Relaxed structures: amorphous Zr83La17 oxide

A learned potential made each cell by melting and quenching, and DFT then relaxed it at 0 K.

A cell of the glass, with its volume free (La6O65Zr28), relaxed in r2SCAN+rVV10:
99
Lattice="10.9439 0 0 0 10.9439 0 0 0 10.9439" pbc="T T T"
Zr 7.74 1.576 0.017
Zr 7.808 8.325 0.041
O 5.767 8.689 0.027
Zr 6.504 4.641 0.247
Zr 0.742 2.479 0.309
O 2.61 3.264 0.531
O 9.885 1.308 0.754
O 5.012 6.07 0.83
O 0.906 6.519 0.829
O 5.894 2.782 1.003
O 9.694 8.7 1.008
O 10.745 4.202 1.212
O 2.809 9.669 1.298
O 4.098 0.975 1.391
Zr 1.09 8.418 1.544
O 7.609 0.995 2.007
O 7.577 4.701 1.958
O 7.278 7.701 1.993
O 0.519 10.404 2.123
La 4.717 8.302 2.187
O 1.052 1.965 2.366
La 2.08 4.904 2.444
Zr 2.414 0.446 2.519
Zr 9.388 4.216 2.746
Zr 9.918 0.666 2.785
Zr 5.784 1.403 2.752
O 2.534 7.363 2.838
Zr 9.105 8.086 2.908
O 9.493 6.14 3.088
O 0.184 8.044 3.469
O 5.498 10.141 3.5
O 8.883 10.059 3.537
O 9.283 2.407 3.733
O 3.841 1.295 3.941
O 5.973 3.138 3.857
O 3.69 4.404 3.856
La 6.504 5.805 3.875
O 2.599 9.931 3.972
O 0.232 4.272 4.081
O 4.978 7.404 4.536
O 10.929 0.67 4.714
O 6.838 0.906 4.661
O 8.016 7.827 4.677
Zr 1.838 8.105 4.734
O 8.282 4.554 4.759
Zr 7.277 9.782 4.824
Zr 4.162 3.04 5.188
Zr 4.162 10.472 5.19
Zr 7.566 2.687 5.288
Zr 0.12 2.62 5.382
La 10.149 6.056 5.457
O 2.11 2.811 5.909
O 1.594 6.442 6.011
O 0.351 8.991 5.96
O 3.185 8.796 6.166
O 5.738 9.542 6.17
O 9.149 2.143 6.437
O 3.981 0.994 6.532
O 5.988 3.073 6.503
O 8.297 10.326 6.461
Zr 10.284 10.643 6.545
O 3.937 4.479 6.62
Zr 4.824 7.644 6.666
O 6.486 6.335 6.8
O 10.911 4.098 6.923
O 0.42 1.311 7.271
Zr 1.985 4.64 7.437
O 9.881 6.887 7.562
Zr 2.397 1.293 7.775
O 7.986 4.432 7.841
Zr 5.628 4.641 7.831
O 4.105 6.273 8.143
La 1.051 8.077 8.118
O 2.092 10.2 8.216
Zr 8.099 6.545 8.267
Zr 9.363 3.035 8.361
O 5.049 8.658 8.422
O 10.267 9.848 8.443
La 6.664 10.398 8.411
O 2.498 3.105 8.642
O 7.68 8.37 8.917
O 1.181 5.799 8.953
O 8.983 1.246 9.175
O 3.68 0.778 9.434
O 6.465 5.963 9.529
O 5.162 3.816 9.627
O 10.804 3.565 9.702
O 6.128 1.149 9.905
Zr 4.719 7.212 9.906
O 2.966 8.054 10.125
Zr 2.692 10.078 10.136
O 8.996 6.481 10.277
Zr 10.231 10.513 10.313
O 1.166 0.718 10.365
O 8.077 3.496 10.352
Zr 10.769 5.535 10.455
O 0.786 9.12 10.487
Zr 4.294 2.268 10.63
O 8.141 10.307 10.649

A cell of the glass, with its volume free (La6O67Zr29), relaxed in r2SCAN+rVV10:
102
Lattice="10.9687 0 0 0 10.9687 0 0 0 10.9687" pbc="T T T"
O 6.946 3.434 0.089
O 1.067 0.597 0.186
O 3.463 1.526 0.218
O 8.964 1.819 0.247
O 3.903 4.178 0.243
O 8.339 7.464 0.273
O 5.926 8.559 0.318
La 2.649 6.395 0.502
O 0.474 7.34 0.639
Zr 5.757 4.966 0.693
Zr 7.82 9.407 0.931
Zr 8.901 3.736 1.174
Zr 2.809 10.593 1.182
Zr 1.977 2.812 1.346
Zr 10.264 0.611 1.435
O 1.466 4.725 1.354
O 3.059 8.58 1.396
La 6.433 1.568 1.583
O 10.905 2.653 1.619
O 7.365 5.319 1.83
O 9.88 5.375 1.826
O 4.727 6.311 1.936
O 8.087 0.057 2.234
Zr 4.976 8.369 2.195
O 0.982 10.134 2.2
O 4.601 10.636 2.234
O 9.474 8.751 2.366
Zr 0.486 8.186 2.539
O 2.34 1.176 2.717
O 4.858 2.905 2.738
Zr 8.528 6.821 2.68
O 6.991 8.429 2.707
O 7.996 2.977 2.915
O 1.917 6.703 3.11
Zr 0.524 5.063 3.22
O 10.312 0.615 3.454
O 2.12 3.721 3.666
O 10.318 6.825 3.759
Zr 4.064 1.303 3.86
La 5.091 4.827 4.054
O 4.289 8.089 4.131
Zr 1.106 10.943 4.304
O 10.293 3.97 4.406
O 7.566 6.062 4.376
O 1.232 8.876 4.447
La 8.391 10.471 4.395
O 5.849 0.424 4.615
Zr 8.398 3.652 4.798
O 3.214 10.728 4.888
Zr 2.42 7.35 5.1
O 3.875 2.615 5.411
O 1.224 5.551 5.356
O 1.109 1.702 5.535
Zr 4.998 9.578 5.504
O 6.477 3.817 5.574
O 6.923 8.772 5.601
O 8.525 1.827 5.735
Zr 2.002 3.534 5.733
O 3.712 5.601 5.74
O 10.564 10.564 5.759
Zr 7.704 6.948 6.207
O 9.586 7.711 6.444
O 8.802 5.095 6.538
O 3.702 8.264 6.559
La 5.774 1.871 6.72
Zr 10.755 5.899 6.739
Zr 10.324 1.488 6.754
O 1.243 7.61 6.943
O 0.148 3.734 6.952
O 5.206 10.552 7.225
O 6.142 6.398 7.36
Zr 10.725 9.163 7.424
Zr 4.271 5.576 7.664
O 2.792 4.013 7.784
O 9.624 10.875 8.007
O 1.574 10.042 8.056
O 0.701 1.664 8.296
O 5.251 3.867 8.365
Zr 2.944 8.506 8.373
O 9.255 2.491 8.488
O 3.85 1.291 8.627
O 6.703 1.278 8.727
La 7.601 4.345 8.665
O 0.176 5.634 8.707
O 8.346 6.638 8.723
O 4.966 8.536 8.821
Zr 0.038 3.571 9.021
O 3.09 6.591 9.008
O 7.379 9.575 9.111
O 10.535 8.311 9.164
Zr 5.414 10.534 9.284
Zr 1.996 0.622 9.357
Zr 8.451 0.615 9.533
Zr 3.682 3.096 9.492
Zr 6.736 7.687 9.477
O 5.879 5.883 9.976
O 3.292 10.009 10.04
O 1.683 3.073 10.149
Zr 9.992 6.755 10.22
O 9.51 4.542 10.262
O 6.679 0.056 10.924
O 9.404 10.311 10.957
